Relaxed surfaces of Ag2InAlSe4 (I-4)

Miller indices refer to the conventional cell with roughly a = 6.0 Å, c = 11.4 Å. A slab's termination, or an adsorbate's site, needn't be the most stable one. Unless it was free, the lattice is the bulk crystal's, which may come from another functional.

A (101) slab (6 Ag, 3 Al, 3 In and 12 Se atoms), relaxed in r2SCAN+rVV10 with the first 10 atoms held:
24
Lattice="6.0505 0 0 -3.0253 6.4167 0 0 0 29.5922" pbc="T T F"
Ag 3.025 2.495 11.72
Se 4.63 0.545 12.536
In 0 4.99 13.054
Se 1.387 2.916 13.765
Al 0 1.069 14.388
Se -1.604 5.654 14.982
Ag 3.025 3.564 15.722
Se 4.664 1.577 16.271
Ag 0 6.059 17.056
Se 1.604 4.109 17.872
Se -1.482 3.312 7.262
Se 1.416 5.579 8.164
In 3.382 1.459 8.453
Al -0.028 3.877 9.017
Se 1.271 1.958 9.794
Ag 2.794 6.196 10.279
Se -1.377 4.434 10.938
In -0.008 2.155 18.388
Se 1.34 0.033 19.063
Al 2.947 4.639 19.817
Se 4.294 2.662 20.261
Ag 3.366 0.163 20.626
Ag 0.128 3.819 21.38
Se 2.084 5.216 21.925

A (110) slab (12 Ag, 6 Al, 6 In and 24 Se atoms), relaxed in r2SCAN+rVV10 with the first 24 atoms held:
48
Lattice="8.5567 0 0 0 11.3176 0 0 0 27.2351" pbc="T T F"
Se 6.393 4.165 11.324
Se 2.115 9.824 11.324
In 0 0 11.478
Ag 4.278 0 11.478
Ag 0 5.659 11.478
In 4.278 5.659 11.478
Se 2.163 4.165 11.632
Se 6.442 9.824 11.632
Se 0.154 1.494 13.593
Se 4.124 1.494 13.642
Al 2.139 2.829 13.618
Ag 6.418 2.829 13.618
Se 4.432 7.153 13.593
Se 8.403 7.153 13.642
Ag 2.139 8.488 13.618
Al 6.418 8.488 13.618
Se 2.115 4.165 15.603
Se 6.393 9.824 15.603
Ag 0 0 15.757
In 4.278 0 15.757
In 0 5.659 15.757
Ag 4.278 5.659 15.757
Se 6.442 4.165 15.911
Se 2.163 9.824 15.911
Se 2.489 9.66 7.108
Se 6.366 3.912 7.354
Ag 1.169 0.132 8.135
In 7.489 5.622 8.647
Se 4.692 0.943 9.018
Se 4.022 6.882 9.202
Al 2.432 8.726 9.16
Al 6.273 2.587 9.358
Se 0.01 1.775 9.602
Se 0.203 7.519 9.573
Ag 6.194 8.062 9.701
Ag 2.793 2.225 10.018
Ag 5.764 7.884 17.217
Ag 2.363 2.403 17.534
Se 8.546 7.434 17.633
Se 8.353 1.86 17.662
Al 2.284 8.246 17.877
Se 4.535 1.223 18.033
Al 6.125 3.067 18.076
Se 3.865 6.602 18.217
In 1.068 11.281 18.588
Ag 7.387 5.791 19.1
Se 2.191 9.57 19.881
Se 6.068 4.002 20.127

A (101) slab (6 Ag, 3 Al, 3 In and 12 Se atoms), relaxed in r2SCAN+rVV10 with the first 10 atoms held:
24
Lattice="6.0505 0 0 -3.0253 6.4167 0 0 0 29.667" pbc="T T F"
Se -1.604 5.654 11.795
Ag 3.025 3.564 12.536
Se 4.664 1.577 13.085
Ag 0 6.059 13.87
Se 1.604 4.109 14.685
In 0 2.138 15.204
Se 1.387 0.064 15.914
Al 3.025 4.633 16.538
Se 4.446 2.802 17.131
Ag 3.025 0.712 17.872
Se -1.047 4.305 7.465
Ag 3.176 5.796 8.149
Ag 3.291 3.015 8.904
Se 4.486 0.633 9.408
In -0.119 4.956 9.757
Se 1.338 2.938 10.591
Al -0.013 1.045 11.2
Se 1.677 5.169 18.425
Ag -0.171 3.455 19.265
Se 1.468 1.381 19.911
In 3.07 5.663 20.583
Al 3.419 1.652 21.164
Se -1.553 3.708 21.482
Se 1.311 6.316 22.325

A (102) slab (10 Ag, 5 Al, 5 In and 20 Se atoms), relaxed in r2SCAN+rVV10 with the first 8 atoms held:
40
Lattice="6.0505 0 0 0 16.5688 0 0 0 22.9304" pbc="T T F"
Se 1.638 5.672 11.333
Se 1.421 9.948 11.426
Ag 0 3.589 11.454
Ag 0 7.731 11.454
Al 0 11.873 11.454
Se 1.387 13.823 11.458
In 0 16.015 11.454
Se 1.604 1.48 11.597
Se 1.647 14.431 6.873
Se 1.365 1.653 7.015
Se 1.782 10.045 7.04
Se 1.676 5.759 7.45
Al 0.532 16.157 7.827
Ag 0.649 12.236 7.859
Ag 0.444 8.109 7.971
In 0.379 3.705 8.166
Ag 2.79 1.417 9.233
In 2.974 10.008 9.245
Ag 2.773 13.943 9.171
Se 4.701 16.09 9.228
Al 3.05 5.822 9.387
Se 4.389 7.76 9.418
Se 4.266 3.711 9.47
Se 4.647 12.009 9.516
Se 4.632 11.893 13.399
Se 4.424 3.328 13.517
In 3.06 5.481 13.516
Se 4.435 15.973 13.485
Al 3 1.345 13.632
Se 4.459 7.728 13.581
Ag 2.836 9.942 13.66
Ag 2.64 13.944 13.787
Al 0.368 7.646 14.821
Ag 0.53 3.267 14.918
Ag 0.543 15.75 15.011
In 0.512 11.814 15.06
Se 1.433 5.705 15.524
Se 1.917 1.298 15.665
Se 1.372 9.486 15.842
Se 1.662 13.684 16.176

A (211) slab (8 Ag, 4 Al, 4 In and 16 Se atoms), relaxed in r2SCAN+rVV10 with the first 13 atoms held:
32
Lattice="7.0941 0 0 -0.6465 11.0962 0 0 0 24.5912" pbc="T T F"
Se 1.821 8.662 10.651
In 6.448 9.447 10.812
Se 0.835 4.519 11.097
Ag 5.481 5.473 11.47
Se 7.01 0.798 11.668
Ag 4.514 1.499 12.128
Se 5.163 7.913 12.463
Al 2.901 8.622 12.786
Se 4.401 3.864 13.283
In 1.934 4.648 13.444
Se 2.768 10.817 13.729
Ag 0.967 0.674 14.102
Se 1.85 7.096 14.3
Se 0.37 6.182 6.867
Se 6.948 2.31 8.041
Al 5.852 7.084 8.113
Se 5.597 9.431 8.364
In 4.923 3.453 8.927
Se 4.083 5.831 9.155
Ag 1.319 6.43 9.205
Ag 3.426 10.309 9.42
Se 3.238 1.664 9.759
Al 0.944 2.325 10.117
Se 0.502 3.129 14.911
Ag 6.283 7.716 14.932
In 5.309 0.145 15.436
Al 5.404 3.968 15.542
Ag 3.758 6.664 15.78
Se -0.36 10.066 16.035
Ag 2.394 2.367 16.283
Se 5.807 5.869 16.821
Se 4.735 2.135 16.99
